Relaxed crystal structures

Ti3GeO8 (C222), relaxed in HSEsol:
{"group": "C222", "cell": {"a": 5.245, "b": 9.489, "c": 5.245}, "sites": [["Ti", "2a", 0, 0, 0], ["Ti", "4k", 0.25, 0.25, 0.7499], ["Ge", "2c", 0.5, 0, 0.5], ["O", "4g", 0, 0.2044, 0], ["O", "4h", 0, 0.301, 0.5], ["O", "8l", 0.2475, 0.4586, 0.746]]}

Ti3GeO8 (Immm), relaxed in HSEsol:
{"group": "Immm", "cell": {"a": 5.83, "b": 6.361, "c": 6.374}, "sites": [["Ti", "2a", 0, 0, 0], ["Ti", "4f", 0.2489, 0.5, 0], ["Ge", "2b", 0, 0.5, 0.5], ["O", "4g", 0, 0.3038, 0], ["O", "4h", 0, 0.1988, 0.5], ["O", "8m", 0.2577, 0, 0.1929]]}
